Relaxed crystal structures

KLi2FeO3 (Cmcm), relaxed in r2SCAN:
{"group": "Cmcm", "cell": {"a": 8.663, "b": 6.449, "c": 5.995}, "sites": [["K", "4c", 0, 0.3261, 0.25], ["Li", "8e", 0.2305, 0, 0], ["Fe", "4c", 0, 0.8188, 0.25], ["O", "4a", 0, 0, 0], ["O", "8g", 0.1797, 0.6644, 0.25]]}

K2FeO3F (P-3m1), relaxed in r2SCAN:
{"group": "P-3m1", "cell": {"a": 5.963, "c": 7.998}, "sites": [["K", "1a", 0, 0, 0], ["K", "1b", 0, 0, 0.5], ["K", "2d", "1/3", "2/3", 0.8306], ["Fe", "2d", "1/3", "2/3", 0.2853], ["F", "2d", "1/3", "2/3", 0.5214], ["O", "6i", 0.183, 0.817, 0.2176]]}

Sr2FeO3F (P4/nmm), relaxed in r2SCAN:
{"group": "P4/nmm", "origin": 2, "cell": {"a": 3.844, "c": 13.208}, "sites": [["Sr", "2c", 0.75, 0.75, 0.1047], ["Sr", "2c", 0.75, 0.75, 0.3771], ["Fe", "2c", 0.25, 0.25, 0.2269], ["O", "4f", 0.75, 0.25, 0.2538], ["O", "2c", 0.25, 0.25, 0.0823], ["F", "2c", 0.25, 0.25, 0.435]]}

FeRuO3F2 (Amm2), relaxed in r2SCAN:
{"group": "Amm2", "cell": {"a": 3.754, "b": 3.731, "c": 12.9}, "sites": [["Ru", "2a", 0, 0, 0.155], ["Fe", "2a", 0, 0, 0.8479], ["F", "2a", 0, 0, -0.0051], ["F", "2b", 0.5, 0, 0.8472], ["O", "2a", 0, 0, 0.3055], ["O", "2a", 0, 0, 0.6625], ["O", "2b", 0.5, 0, 0.1489]]}

FeRuO3F2 (Cc), relaxed in r2SCAN:
{"group": "Cc", "cell": {"a": 12.449, "b": 4.712, "c": 5.347, "beta": 103.3}, "sites": [["Ru", "4a", 0.148, 0.2615, 0.285], ["Fe", "4a", 0.8474, 0.2437, 0.2234], ["F", "4a", 0.9985, 0.0875, 0.2502], ["F", "4a", 0.8972, 0.4294, 0.5467], ["O", "4a", 0.1047, 0.4391, 0.9771], ["O", "4a", 0.2933, 0.4164, 0.371], ["O", "4a", 0.699, 0.4281, 0.1348]]}

FeRuO3F2 (P-1), relaxed in r2SCAN:
{"group": "P-1", "cell": {"a": 6.637, "b": 4.76, "c": 5.406, "alpha": 90.94, "beta": 102.82, "gamma": 67.41}, "sites": [["Ru", "2i", 0.2906, 0.0795, 0.2904], ["Fe", "2i", 0.7184, 0.3625, 0.2097], ["O", "2i", 0.012, 0.0896, 0.2534], ["F", "2i", 0.2046, 0.3251, 0.9641], ["F", "2i", 0.7978, 0.5269, 0.5419], ["O", "2i", 0.5968, 0.1192, 0.3767], ["O", "2i", 0.4068, 0.727, 0.1277]]}

FeZrO3F2 (C2/c), relaxed in r2SCAN:
{"group": "C2/c", "cell": {"a": 8.934, "b": 5.946, "c": 6.983, "beta": 112.64}, "sites": [["Zr", "4e", 0, 0.5545, 0.25], ["Fe", "4a", 0, 0, 0], ["O", "4e", 0, 0.9185, 0.25], ["O", "8f", -0.0112, 0.2975, 0.0355], ["F", "8f", 0.2551, 1.0365, 0.1317]]}

FeThO3F2 (C2/c), relaxed in r2SCAN:
{"group": "C2/c", "cell": {"a": 9.413, "b": 6.263, "c": 7.433, "beta": 113.25}, "sites": [["Th", "4e", 0, 0.5559, 0.25], ["Fe", "4a", 0, 0, 0], ["O", "4e", 0, 0.9346, 0.25], ["O", "8f", -0.0107, 0.2831, 0.0328], ["F", "8f", 0.239, 0.0274, 0.1216]]}

Sr2FeO3Cl (P4/nmm), relaxed in r2SCAN:
{"group": "P4/nmm", "origin": 2, "cell": {"a": 3.915, "c": 14.417}, "sites": [["Sr", "2c", 0.75, 0.75, 0.0961], ["Sr", "2c", 0.75, 0.75, 0.3427], ["Fe", "2c", 0.25, 0.25, 0.2054], ["O", "4f", 0.75, 0.25, 0.2291], ["O", "2c", 0.25, 0.25, 0.0743], ["Cl", "2c", 0.25, 0.25, 0.4237]]}

FeRuO3F2 (C2), relaxed in r2SCAN:
{"group": "C2", "cell": {"a": 12.474, "b": 4.755, "c": 5.35, "beta": 104.09}, "sites": [["Ru", "4c", 0.1548, 0.27, 0.0606], ["Fe", "4c", 0.1442, 0.7605, 0.5078], ["F", "2a", 0, 0.0924, 0], ["F", "2b", 0, 0.9095, 0.5], ["F", "4c", 0.1033, 0.4304, 0.7122], ["O", "4c", 0.1008, 0.5651, 0.2024], ["O", "4c", 0.297, 0.4274, 0.1165], ["O", "4c", 0.2963, 0.585, 0.6212]]}

FeRuO3F2 (P-1), relaxed in r2SCAN:
{"group": "P-1", "cell": {"a": 6.666, "b": 4.704, "c": 5.367, "alpha": 89.61, "beta": 101.8, "gamma": 69.26}, "sites": [["Ru", "2i", 0.3098, 0.0968, 0.2715], ["Fe", "2i", 0.7108, 0.3994, 0.2001], ["F", "2i", 0.0079, 0.0836, 0.2549], ["O", "2i", 0.2097, 0.3269, 0.9727], ["F", "2i", 0.7976, 0.5295, 0.5396], ["O", "2i", 0.5921, 0.1237, 0.3653], ["O", "2i", 0.4038, 0.7248, 0.1342]]}
